Relaxed structures from a DFT study of In on Si's site next to N on Si's site in Si (Fd-3m)

They can include metastable forms, forms that only their symmetry keeps from distorting, and reference structures, such as a clean host or a free molecule. Many lattices were held, and may come from another functional. Learned potentials proposed many of the starting structures, and made any amorphous part.

A supercell with the defect (1 In, 1 N and 62 Si atoms), relaxed in r2SCAN:
64
Lattice="10.8884 0 0 0 0 10.8885 0 -10.8885 0" pbc="T T T"
Si 6.112 -4.689 0.596
Si 8.769 -2.022 0.589
Si 0.682 -10.208 0.681
Si 6.231 -10.148 0.739
Si 3.4 -7.489 0.683
Si 8.86 -7.471 0.668
Si 0.661 -4.776 0.672
Si 3.333 -2.158 0.75
Si 10.206 -8.844 2.041
Si 2.04 -6.12 2.042
Si 7.486 -6.089 1.993
Si 10.172 -3.396 1.994
Si 4.771 -8.837 2.05
Si 4.756 -3.433 2.062
Si 2.034 -0.688 2.05
Si 7.52 -0.668 2.06
Si 3.402 -10.207 3.4
Si 8.862 -10.219 3.424
Si 0.684 -7.49 3.398
Si 6.12 -7.465 3.428
Si 3.412 -4.778 3.421
Si 8.854 -4.768 3.382
Si 0.663 -2.045 3.423
Si 6.128 -2.044 3.392
Si 7.499 -3.411 4.743
Si 7.481 -8.892 4.8
Si 2.041 -8.844 4.763
Si 4.763 -6.09 4.798
Si 10.215 -6.131 4.756
Si 2.092 -3.4 4.8
Si 4.766 -0.681 4.753
Si 10.182 -0.689 4.791
Si 0.659 -10.217 6.11
Si 3.414 -7.472 6.11
Si 8.851 -7.509 6.122
Si 0.701 -4.77 6.118
Si 6.1 -10.302 6.208
Si 6.156 -4.728 6.16
Si 8.812 -2.072 6.16
Si 3.494 -2.022 6.204
Si 10.173 -8.892 7.493
Si 4.757 -8.827 7.46
Si 2.09 -6.09 7.484
Si 7.498 -6.143 7.474
Si 10.229 -3.412 7.473
Si 2.022 -0.667 7.452
Si 5.035 -3.241 7.643
Si 7.327 -0.946 7.644
Si 3.343 -10.147 8.741
N 6.31 -2.227 8.662
Si 6.125 -7.493 8.846
Si 8.811 -4.728 8.817
Si 0.692 -2.045 8.843
Si 8.764 -10.302 8.871
Si 0.656 -7.464 8.852
Si 3.488 -4.689 8.859
Si 7.329 -3.241 9.937
In 4.848 -0.778 10.122
Si 2.031 -8.836 10.201
Si 7.511 -8.827 10.213
Si 4.764 -6.129 10.208
Si 10.173 -6.089 10.209
Si 2.022 -3.433 10.216
Si 10.219 -0.682 10.205

A supercell with the defect (1 In, 1 N and 62 Si atoms), relaxed in HSE06:
64
Lattice="10.8884 0 0 0 0 10.8885 0 -10.8885 0" pbc="T T T"
Si 6.11 -4.687 0.594
Si 8.766 -2.021 0.587
Si 0.682 -10.207 0.682
Si 6.232 -10.149 0.738
Si 3.4 -7.489 0.683
Si 8.86 -7.471 0.668
Si 0.66 -4.777 0.672
Si 3.333 -2.158 0.751
Si 10.206 -8.844 2.041
Si 2.04 -6.119 2.042
Si 7.485 -6.088 1.992
Si 10.171 -3.395 1.992
Si 4.772 -8.836 2.051
Si 4.756 -3.433 2.062
Si 2.033 -0.688 2.051
Si 7.52 -0.668 2.06
Si 3.402 -10.207 3.4
Si 8.862 -10.219 3.425
Si 0.684 -7.49 3.398
Si 6.121 -7.465 3.428
Si 3.412 -4.779 3.422
Si 8.854 -4.769 3.381
Si 0.662 -2.045 3.424
Si 6.128 -2.044 3.392
Si 7.499 -3.412 4.742
Si 7.48 -8.893 4.801
Si 2.041 -8.844 4.764
Si 4.764 -6.089 4.799
Si 10.215 -6.131 4.756
Si 2.093 -3.398 4.801
Si 4.766 -0.68 4.753
Si 10.18 -0.689 4.793
Si 0.659 -10.217 6.11
Si 3.414 -7.472 6.11
Si 8.852 -7.51 6.122
Si 0.702 -4.77 6.118
Si 6.1 -10.303 6.209
Si 6.157 -4.728 6.161
Si 8.81 -2.075 6.162
Si 3.495 -2.021 6.205
Si 10.172 -8.893 7.494
Si 4.758 -8.826 7.46
Si 2.092 -6.089 7.485
Si 7.499 -6.143 7.473
Si 10.23 -3.412 7.473
Si 2.022 -0.666 7.452
Si 5.039 -3.238 7.645
Si 7.324 -0.951 7.647
Si 3.343 -10.148 8.74
N 6.31 -2.228 8.66
Si 6.125 -7.494 8.847
Si 8.81 -4.728 8.815
Si 0.692 -2.045 8.844
Si 8.763 -10.304 8.871
Si 0.655 -7.463 8.851
Si 3.49 -4.687 8.861
Si 7.325 -3.238 9.932
In 4.852 -0.78 10.118
Si 2.031 -8.835 10.2
Si 7.512 -8.827 10.212
Si 4.764 -6.129 10.208
Si 10.173 -6.088 10.208
Si 2.022 -3.433 10.216
Si 10.219 -0.681 10.205

A supercell with the defect (1 In, 1 N and 62 Si atoms), relaxed in PBEsol:
64
Lattice="10.8884 0 0 0 0 10.8885 0 -10.8885 0" pbc="T T T"
Si 6.116 -4.685 0.593
Si 8.764 -2.023 0.585
Si 0.682 -10.207 0.682
Si 6.228 -10.153 0.732
Si 3.399 -7.489 0.684
Si 8.86 -7.472 0.668
Si 0.66 -4.774 0.673
Si 3.34 -2.156 0.745
Si 4.77 -8.839 2.049
Si 10.205 -8.844 2.042
Si 2.04 -6.118 2.042
Si 7.485 -6.089 1.991
Si 10.17 -3.393 1.991
Si 2.036 -0.688 2.047
Si 4.759 -3.434 2.062
Si 7.52 -0.667 2.06
Si 3.401 -10.206 3.4
Si 8.861 -10.218 3.426
Si 0.684 -7.49 3.398
Si 6.119 -7.465 3.428
Si 3.411 -4.777 3.422
Si 8.855 -4.769 3.381
Si 0.664 -2.046 3.422
Si 6.129 -2.043 3.391
Si 7.499 -3.41 4.742
Si 7.476 -8.894 4.802
Si 2.041 -8.844 4.764
Si 4.762 -6.088 4.8
Si 10.214 -6.132 4.757
Si 2.093 -3.398 4.802
Si 4.766 -0.681 4.752
Si 10.181 -0.691 4.792
Si 0.658 -10.215 6.11
Si 3.414 -7.473 6.11
Si 8.851 -7.51 6.122
Si 0.701 -4.771 6.117
Si 6.099 -10.306 6.213
Si 6.155 -4.725 6.163
Si 8.808 -2.071 6.164
Si 3.496 -2.023 6.208
Si 10.171 -8.893 7.497
Si 4.758 -8.827 7.462
Si 2.093 -6.089 7.485
Si 7.498 -6.143 7.474
Si 10.23 -3.412 7.473
Si 2.022 -0.665 7.452
Si 5.036 -3.236 7.646
Si 7.322 -0.946 7.65
Si 3.35 -10.154 8.747
N 6.304 -2.22 8.668
Si 6.124 -7.492 8.847
Si 8.808 -4.725 8.817
Si 0.693 -2.044 8.843
Si 8.76 -10.306 8.871
Si 0.655 -7.462 8.852
Si 3.49 -4.685 8.855
Si 7.325 -3.236 9.936
In 4.87 -0.799 10.103
Si 2.033 -8.837 10.202
Si 7.511 -8.826 10.211
Si 4.763 -6.127 10.208
Si 10.171 -6.086 10.21
Si 2.023 -3.434 10.214
Si 10.22 -0.682 10.205

A supercell with the defect (1 In, 1 N and 62 Si atoms), relaxed in RPBE:
64
Lattice="10.8884 0 0 0 0 10.8885 0 -10.8885 0" pbc="T T T"
Si 6.116 -4.689 0.595
Si 8.768 -2.024 0.588
Si 0.682 -10.207 0.682
Si 6.232 -10.143 0.742
Si 3.4 -7.488 0.683
Si 8.86 -7.472 0.668
Si 0.66 -4.775 0.673
Si 3.328 -2.163 0.756
Si 10.205 -8.844 2.041
Si 2.04 -6.118 2.042
Si 7.485 -6.09 1.993
Si 10.171 -3.393 1.993
Si 4.771 -8.835 2.052
Si 4.76 -3.435 2.062
Si 2.032 -0.688 2.052
Si 7.521 -0.669 2.06
Si 3.402 -10.207 3.401
Si 8.861 -10.218 3.425
Si 0.684 -7.489 3.398
Si 6.12 -7.463 3.429
Si 3.412 -4.778 3.421
Si 8.855 -4.769 3.381
Si 0.662 -2.047 3.424
Si 6.129 -2.043 3.391
Si 7.499 -3.411 4.742
Si 7.476 -8.893 4.801
Si 2.041 -8.844 4.764
Si 4.762 -6.089 4.798
Si 10.214 -6.131 4.757
Si 2.092 -3.398 4.801
Si 4.766 -0.681 4.753
Si 10.182 -0.69 4.791
Si 0.658 -10.215 6.11
Si 3.415 -7.472 6.11
Si 8.851 -7.51 6.122
Si 0.702 -4.771 6.117
Si 6.103 -10.303 6.21
Si 6.155 -4.729 6.159
Si 8.813 -2.071 6.159
Si 3.495 -2.025 6.204
Si 10.172 -8.892 7.497
Si 4.76 -8.826 7.46
Si 2.091 -6.091 7.486
Si 7.498 -6.144 7.474
Si 10.23 -3.412 7.473
Si 2.021 -0.667 7.451
Si 5.03 -3.245 7.638
Si 7.331 -0.942 7.641
Si 3.34 -10.143 8.739
N 6.31 -2.227 8.662
Si 6.124 -7.493 8.847
Si 8.813 -4.729 8.817
Si 0.693 -2.044 8.843
Si 8.763 -10.303 8.869
Si 0.655 -7.462 8.852
Si 3.488 -4.688 8.854
Si 7.334 -3.245 9.942
In 4.851 -0.783 10.119
Si 2.03 -8.834 10.201
Si 7.511 -8.826 10.21
Si 4.764 -6.128 10.208
Si 10.172 -6.088 10.21
Si 2.021 -3.435 10.213
Si 10.22 -0.682 10.205
